Relaxed structures: Fm-3m TiN(100) on P-4m2 HgCdTe2(001) [zincblende (100)]

5 cells of TiN(100) on 2 of HgCdTe2(001), with [031] along [110]; the film is strained by −2.6% and −2.6% in the plane and +1.1% along its normal. The learned potential PET-MAD placed the film on the substrate, for up to three pairs of terminations. DFT then relaxed up to 6 Å on each side of the interface, with the rest of the substrate held and the rest of the film rigid, and the same atoms of each slab alone.

The strained slab of Fm-3m TiN(100) alone (30 N and 30 Ti atoms), relaxed in r2SCAN+rVV10:
60
Lattice="4.6089 4.6089 0 -4.6089 4.6089 0 0 0 24" pbc="T T F"
N 0.533 1.455 6.597
N -2.232 2.376 6.597
N 1.455 4.22 6.597
N -1.311 5.142 6.597
N -0.389 7.907 6.597
Ti 2.377 2.376 6.796
Ti -0.389 3.298 6.796
Ti -3.154 4.22 6.796
Ti 3.298 5.142 6.796
Ti 0.533 6.064 6.796
Ti 0.533 1.455 8.831
Ti -2.232 2.376 8.831
N 2.376 2.376 8.781
N -0.389 3.298 8.781
N -3.154 4.22 8.781
Ti 1.455 4.22 8.831
Ti -1.311 5.142 8.831
N 3.298 5.142 8.781
N 0.533 6.064 8.781
Ti -0.389 7.907 8.831
Ti 2.376 2.376 10.882
Ti -0.389 3.298 10.882
Ti -3.155 4.22 10.882
Ti 3.298 5.141 10.882
Ti 0.533 6.063 10.882
N 0.533 1.454 10.96
N -2.233 2.376 10.96
N 1.455 4.22 10.96
N -1.311 5.141 10.96
N -0.389 7.907 10.96
Ti 0.533 1.455 13.086
Ti -2.232 2.377 13.086
N -0.388 3.297 13.053
N -3.154 4.219 13.053
Ti 1.455 4.221 13.086
Ti -1.311 5.142 13.086
N 3.299 5.14 13.053
N 0.534 6.062 13.053
N -2.232 6.984 13.053
Ti -0.389 7.908 13.086
N 0.532 1.453 15.202
N -2.233 2.374 15.202
Ti 2.374 2.375 15.178
Ti -0.392 3.297 15.178
Ti -3.157 4.218 15.178
N 1.454 4.218 15.202
N -1.312 5.14 15.202
Ti 3.295 5.14 15.178
Ti 0.53 6.062 15.178
N -0.39 7.905 15.202
Ti 0.532 1.453 17.208
Ti -2.234 2.375 17.208
Ti 1.453 4.219 17.208
Ti -1.312 5.14 17.208
Ti -0.39 7.906 17.208
N 2.375 2.376 17.421
N -0.39 3.298 17.421
N -3.155 4.22 17.421
N 3.297 5.141 17.421
N 0.532 6.063 17.421
